Relaxed structures: Pbca PdSe2(001) on F-43m GaAs(110)

2 cells of PdSe2(001) on 3 of GaAs(110), with [100] along [001]; the film is strained by +1.6% and −2.2% in the plane and +1.1% along its normal. The learned potential PET-MAD placed the film on the substrate, for up to three pairs of terminations. DFT then relaxed up to 6 Å on each side of the interface, with the rest of the substrate held and the rest of the film rigid, and the same atoms of each slab alone.

The interface (36 As, 36 Ga, 24 Pd and 48 Se atoms), relaxed in r2SCAN+rVV10:
144
Lattice="0 5.6497 0 -11.9848 0 0 0 0 60.48" pbc="T T F"
As -7.998 1.229 7.377
As -4.003 1.229 7.377
As -0.008 1.229 7.377
Ga -9.995 2.421 8.046
Ga -6 2.421 8.046
Ga -2.005 2.421 8.046
Ga -7.991 0.015 9.531
Ga -3.996 0.015 9.531
Ga -0.001 0.015 9.531
As -9.99 4.246 9.63
As -5.995 4.246 9.63
As -2 4.246 9.63
As -7.991 1.387 11.596
As -3.996 1.387 11.596
As -0.001 1.387 11.596
Ga -9.987 2.811 11.628
Ga -5.992 2.811 11.628
Ga -1.998 2.811 11.628
Ga -7.99 0 13.61
Ga -3.995 0 13.61
Ga 0 0 13.61
As -9.987 4.237 13.61
As -5.992 4.237 13.61
As -1.997 4.237 13.61
As -7.99 1.412 15.607
As -3.995 1.412 15.607
As 0 1.412 15.607
Ga -9.987 2.825 15.607
Ga -5.992 2.825 15.607
Ga -1.997 2.825 15.607
Ga -7.99 0 17.605
Ga -3.995 0 17.605
Ga 0 0 17.605
As -9.987 4.237 17.605
As -5.992 4.237 17.605
As -1.997 4.237 17.605
As -7.99 1.412 19.602
As -3.995 1.412 19.602
As 0 1.412 19.602
Ga -9.987 2.825 19.602
Ga -5.992 2.825 19.602
Ga -1.997 2.825 19.602
Ga -7.99 0 21.6
Ga -3.995 0 21.6
Ga 0 0 21.6
As -9.987 4.237 21.6
As -5.992 4.237 21.6
As -1.997 4.237 21.6
As -7.99 1.412 23.597
As -3.995 1.412 23.597
As 0 1.412 23.597
Ga -9.987 2.825 23.597
Ga -5.992 2.825 23.597
Ga -1.997 2.825 23.597
Ga -3.993 0.005 25.602
As -9.991 4.221 25.605
As -5.991 4.227 25.6
As -2.004 4.224 25.611
Ga -7.991 5.632 25.572
Ga -0.009 5.642 25.583
As -7.987 1.401 27.58
As -0.014 1.44 27.579
As -4.002 1.451 27.604
Ga -9.981 2.818 27.632
Ga -6.002 2.852 27.638
Ga -2.013 2.88 27.68
Ga -8.005 5.232 29.176
Ga -11.96 5.271 29.164
Ga -4.037 5.4 29.333
As -9.998 4 29.785
As -5.998 4.048 29.777
As -2.012 4.151 29.787
Se -4.433 0.608 32.058
Se -7.485 2.139 32.182
Se -1.377 2.128 32.218
Se -10.434 0.602 32.331
Pd -3.689 2.782 32.839
Pd -6.709 5.587 32.852
Pd -9.699 2.787 33.046
Pd -0.713 5.593 33.039
Se -5.966 3.356 33.577
Se -3.029 5.008 33.564
Se -0.006 3.362 33.742
Se -8.928 5.004 33.707
Se -6.032 0.549 36.078
Se -0.042 0.55 36.087
Se -9.024 2.151 36.079
Se -3.037 2.152 36.071
Pd -6.754 2.766 36.812
Pd -0.762 2.766 36.812
Pd -9.753 5.59 36.816
Pd -3.761 5.59 36.816
Se -7.475 4.974 37.547
Se -1.482 4.974 37.547
Se -10.461 3.363 37.553
Se -4.468 3.363 37.553
Se -10.474 0.542 39.987
Se -4.482 0.542 39.987
Se -7.481 2.151 39.995
Se -1.488 2.151 39.995
Pd -9.758 2.764 40.732
Pd -3.766 2.764 40.732
Pd -6.766 5.59 40.728
Pd -0.774 5.59 40.728
Se -6.043 3.382 41.462
Se -0.05 3.382 41.462
Se -9.052 4.992 41.474
Se -3.06 4.992 41.474
Se -6.038 0.556 43.913
Se -0.045 0.556 43.913
Se -9.038 2.163 43.903
Se -3.046 2.163 43.903
Pd -6.754 2.766 44.646
Pd -0.762 2.766 44.646
Pd -9.753 5.59 44.65
Pd -3.761 5.59 44.65
Se -10.461 3.363 45.387
Se -4.468 3.363 45.387
Se -7.475 4.974 45.381
Se -1.482 4.974 45.381
Se -10.474 0.542 47.821
Se -4.482 0.542 47.821
Se -7.481 2.151 47.829
Se -1.488 2.151 47.829
Pd -9.758 2.764 48.566
Pd -3.766 2.764 48.566
Pd -6.766 5.59 48.562
Pd -0.774 5.59 48.562
Se -6.047 3.374 49.283
Se -0.054 3.374 49.283
Se -9.045 4.981 49.285
Se -3.053 4.981 49.285
Se -11.964 0.546 51.662
Se -5.971 0.546 51.662
Se -8.97 2.155 51.664
Se -2.977 2.155 51.664
Pd -6.678 2.785 52.331
Pd -0.686 2.785 52.331
Pd -9.671 5.562 52.333
Pd -3.678 5.562 52.333
Se -10.404 3.364 53.123
Se -4.412 3.364 53.123
Se -7.404 4.987 53.125
Se -1.411 4.987 53.125

The strained slab of Pbca PdSe2(001) alone (24 Pd and 48 Se atoms), relaxed in r2SCAN+rVV10:
72
Lattice="0 5.6497 0 -11.9848 0 0 0 0 34.56" pbc="T T F"
Se -10.411 0.552 6.813
Se -4.419 0.552 6.813
Se -7.415 2.145 6.814
Se -1.423 2.145 6.814
Pd -9.673 2.742 7.601
Pd -3.68 2.742 7.601
Pd -6.676 5.606 7.601
Pd -0.684 5.606 7.601
Se -11.956 3.37 8.272
Se -5.964 3.37 8.271
Se -8.96 4.978 8.271
Se -2.967 4.978 8.271
Se -6.041 0.551 10.683
Se -0.048 0.551 10.683
Se -9.034 2.149 10.677
Se -3.042 2.149 10.677
Pd -6.764 2.766 11.407
Pd -0.771 2.766 11.407
Pd -9.763 5.59 11.411
Pd -3.77 5.59 11.411
Se -10.47 3.363 12.147
Se -4.477 3.363 12.147
Se -7.484 4.974 12.141
Se -1.492 4.974 12.141
Se -10.483 0.542 14.582
Se -4.491 0.542 14.582
Se -7.49 2.151 14.589
Se -1.498 2.151 14.589
Pd -9.767 2.764 15.326
Pd -3.775 2.764 15.326
Pd -6.776 5.59 15.323
Pd -0.783 5.59 15.323
Se -6.052 3.382 16.056
Se -0.059 3.382 16.056
Se -9.061 4.992 16.069
Se -3.069 4.992 16.069
Se -6.047 0.556 18.507
Se -0.055 0.556 18.507
Se -9.047 2.163 18.498
Se -3.055 2.163 18.498
Pd -6.764 2.766 19.241
Pd -0.771 2.766 19.241
Pd -9.763 5.59 19.245
Pd -3.77 5.59 19.245
Se -10.47 3.363 19.981
Se -4.477 3.363 19.981
Se -7.484 4.974 19.975
Se -1.492 4.974 19.975
Se -10.483 0.542 22.416
Se -4.491 0.542 22.416
Se -7.49 2.151 22.423
Se -1.498 2.151 22.423
Pd -9.767 2.764 23.16
Pd -3.775 2.764 23.16
Pd -6.776 5.59 23.157
Pd -0.783 5.59 23.157
Se -6.056 3.374 23.878
Se -0.063 3.374 23.878
Se -9.055 4.981 23.88
Se -3.062 4.981 23.88
Se -11.973 0.545 26.257
Se -5.981 0.545 26.257
Se -8.979 2.155 26.259
Se -2.986 2.155 26.259
Pd -6.687 2.785 26.925
Pd -0.695 2.785 26.925
Pd -9.68 5.562 26.927
Pd -3.687 5.562 26.927
Se -10.414 3.364 27.718
Se -4.421 3.364 27.718
Se -7.413 4.987 27.72
Se -1.42 4.987 27.72
